Relaxed structures: Im-3m Na(110) on Pm-3m YB6(110)

6 cells of Na(110) on 3 of YB6(110), with [1-11] along [1-11]; the film is strained by −2.3% and −2.3% in the plane and +2.0% along its normal. The learned potential PET-MAD placed the film on the substrate, for up to three pairs of terminations. DFT then relaxed up to 6 Å on each side of the interface, with the rest of the substrate held and the rest of the film rigid, and the same atoms of each slab alone.

The interface (B72Na24Y12), relaxed in r2SCAN+rVV10:
108
Lattice="4.0859 5.7783 0 -8.1717 5.7783 0 0 0 34.56" pbc="T T F"
B -3.335 2.884 6.874
B -0.773 2.886 6.877
B 0.751 2.884 6.874
B -4.859 8.664 6.877
B -3.335 8.662 6.874
B -0.773 8.664 6.877
Y -0.014 0.011 7.136
Y -4.1 5.79 7.136
Y -0.014 5.79 7.136
B -2.054 1.973 7.416
B -2.054 3.799 7.418
B 2.032 3.799 7.418
B -6.14 7.751 7.416
B -2.054 7.751 7.416
B -2.054 9.577 7.418
B -6.138 4.886 8.676
B -2.052 4.886 8.676
B 2.033 4.886 8.676
B -6.137 6.666 8.677
B -2.051 6.666 8.677
B 2.034 6.667 8.677
Y -4.058 2.878 9.506
Y 0.027 2.878 9.506
Y -4.058 8.656 9.506
B -7.363 5.778 9.591
B -4.91 5.777 9.59
B -3.277 5.778 9.591
B -0.824 5.777 9.59
B 0.809 5.778 9.591
B 3.262 5.777 9.59
B -6.133 4.901 10.424
B -2.048 4.901 10.424
B 2.038 4.901 10.424
B -6.135 6.654 10.424
B -2.049 6.654 10.424
B 2.037 6.654 10.424
B -2.043 2.019 11.571
B -2.043 3.759 11.571
B 2.043 3.76 11.571
B -6.129 7.797 11.571
B -2.043 7.797 11.571
B -2.043 9.538 11.571
Y -0.003 0.016 12.403
B -3.271 2.889 12.438
B -0.814 2.89 12.436
B 0.815 2.889 12.438
Y -4.091 5.791 12.401
Y -0.003 5.792 12.403
B -4.9 8.668 12.436
B -3.271 8.666 12.438
B -0.814 8.668 12.436
B -2.04 2.023 13.313
B -2.045 3.757 13.312
B 2.041 3.757 13.312
B -6.126 7.802 13.313
B -2.039 7.801 13.313
B -2.046 9.535 13.312
B -6.13 4.914 14.461
B -2.043 4.913 14.462
B 2.042 4.913 14.462
B -6.127 6.646 14.463
B -2.041 6.644 14.462
B 2.044 6.644 14.462
B -7.354 5.781 15.33
B -4.903 5.779 15.331
B -3.267 5.779 15.33
B -0.817 5.777 15.332
B 0.818 5.779 15.331
B 3.268 5.779 15.332
Y -4.087 2.892 15.357
Y -0.002 2.894 15.358
Y -4.087 8.671 15.355
B -6.131 4.924 16.239
B -2.044 4.922 16.24
B 2.041 4.922 16.24
B -6.128 6.636 16.24
B -2.04 6.635 16.239
B 2.044 6.636 16.239
B -2.045 2.148 17.205
B -2.051 3.635 17.21
B 2.037 3.635 17.21
B -6.129 7.926 17.204
B -2.041 7.926 17.202
B -2.053 9.412 17.203
Na -4.074 5.781 17.9
Na 0.021 5.794 17.916
Na -4.087 11.539 17.913
Na -4.12 2.928 19.036
Na -0.023 2.882 19.028
Na -4.092 8.644 19.032
Na -1.07 5.117 21.638
Na 2.255 3.91 21.834
Na -4.349 5.845 21.778
Na -7.63 6.516 21.796
Na -2.693 1.93 21.934
Na -2.216 8.707 21.972
Na -0.248 2.908 24.757
Na -3.653 3.871 24.757
Na 1.795 5.797 24.757
Na -1.61 6.761 24.757
Na -5.015 7.724 24.757
Na -2.972 10.613 24.757
Na 0.44 0.984 27.706
Na 2.483 3.874 27.706
Na -0.922 4.837 27.706
Na -4.327 5.8 27.706
Na 1.121 7.726 27.706
Na -2.284 8.689 27.706

The strained slab of Im-3m Na(110) alone (Na24), relaxed in r2SCAN+rVV10:
24
Lattice="4.0859 5.7783 0 -8.1717 5.7783 0 0 0 22.4" pbc="T T F"
Na -0.272 2.918 6.763
Na -3.677 3.881 6.763
Na 1.771 5.807 6.763
Na -1.634 6.77 6.763
Na -5.039 7.733 6.763
Na -2.996 10.622 6.763
Na 0.402 0.99 9.708
Na 2.445 3.879 9.708
Na -0.96 4.842 9.708
Na -4.365 5.805 9.708
Na 1.083 7.732 9.708
Na -2.322 8.695 9.708
Na -0.279 2.912 12.689
Na -3.683 3.875 12.689
Na 1.764 5.801 12.689
Na -1.641 6.764 12.689
Na -5.045 7.728 12.689
Na -3.002 10.617 12.689
Na 0.409 0.988 15.637
Na 2.452 3.878 15.637
Na -0.953 4.841 15.637
Na -4.358 5.804 15.637
Na 1.09 7.73 15.637
Na -2.315 8.693 15.637

The interface (B72Na24Y12), relaxed in r2SCAN+rVV10:
108
Lattice="4.0859 5.7783 0 -8.1717 5.7783 0 0 0 35.84" pbc="T T F"
B -2.044 2.157 7.117
B -2.05 3.622 7.112
B 2.035 3.622 7.112
B -6.13 7.935 7.117
B -2.044 7.935 7.117
B -2.05 9.401 7.112
B -6.131 4.934 7.997
B -2.046 4.934 7.997
B 2.04 4.934 7.997
B -6.129 6.623 8
B -2.043 6.623 8
B 2.043 6.623 8
Y -4.096 2.901 8.709
Y -0.011 2.901 8.709
Y -4.096 8.68 8.709
B -7.354 5.777 8.914
B -4.904 5.778 8.913
B -3.269 5.777 8.914
B -0.818 5.778 8.913
B 0.817 5.777 8.914
B 3.268 5.778 8.913
B -6.128 4.916 9.782
B -2.042 4.916 9.782
B 2.044 4.916 9.782
B -6.129 6.638 9.781
B -2.044 6.638 9.781
B 2.042 6.638 9.781
B -2.043 2.021 10.919
B -2.043 3.756 10.922
B 2.043 3.756 10.922
B -6.128 7.8 10.919
B -2.043 7.8 10.919
B -2.043 9.534 10.922
Y 0.003 0.021 11.597
Y -4.083 5.799 11.597
Y 0.003 5.799 11.597
B -3.271 2.89 11.786
B -0.815 2.89 11.788
B 0.815 2.89 11.786
B -4.901 8.668 11.788
B -3.271 8.668 11.786
B -0.815 8.668 11.788
B -2.042 2.012 12.654
B -2.042 3.754 12.655
B 2.043 3.758 12.659
B -6.128 7.797 12.655
B -2.045 7.796 12.652
B -2.048 9.539 12.657
B -6.143 4.912 13.807
B -2.046 4.906 13.796
B 2.041 4.902 13.815
B -6.132 6.649 13.805
B -2.047 6.639 13.788
B 2.042 6.638 13.803
Y -4.071 2.889 14.646
B -3.276 5.769 14.649
Y 0.005 2.903 14.711
B -7.361 5.79 14.67
B -4.911 5.776 14.661
B -0.822 5.781 14.655
B 0.814 5.775 14.667
B 3.262 5.78 14.675
Y -4.102 8.663 14.735
B -2.055 6.678 15.535
B -6.147 4.885 15.561
B -2.048 4.881 15.55
B 2.036 4.875 15.579
B -6.123 6.686 15.563
B 2.04 6.685 15.556
B -2.056 7.749 16.829
B -2.041 1.983 16.857
B -2.042 3.819 16.857
B 2.043 3.807 16.897
B -6.117 7.739 16.885
B -2.064 9.588 16.856
Y -4.084 5.737 17.128
Y -0.017 5.904 17.128
Y -0.014 0.019 17.15
B -3.331 2.904 17.343
B -0.749 2.897 17.32
B -0.758 8.657 17.26
B 0.76 2.869 17.375
B -4.848 8.655 17.429
B -3.332 8.658 17.352
Na -1.549 2.068 19.656
Na 1.344 4.278 19.745
Na -6.027 6.926 19.773
Na -0.495 8.889 19.843
Na -3.578 9.319 19.906
Na -2.152 5.744 20.127
Na 3.771 5.779 22.552
Na 0.357 6.642 22.631
Na -5.052 4.87 22.745
Na 1.749 2.861 22.929
Na -1.672 3.72 22.898
Na -3.012 7.725 22.92
Na -1.007 1.884 25.734
Na 1.036 4.773 25.734
Na -2.369 5.736 25.734
Na -5.774 6.699 25.734
Na -0.326 8.626 25.734
Na -3.731 9.589 25.734
Na 1.724 2.849 28.682
Na -1.681 3.812 28.682
Na -5.086 4.776 28.682
Na 3.767 5.739 28.682
Na 0.362 6.702 28.682
Na -3.043 7.665 28.682
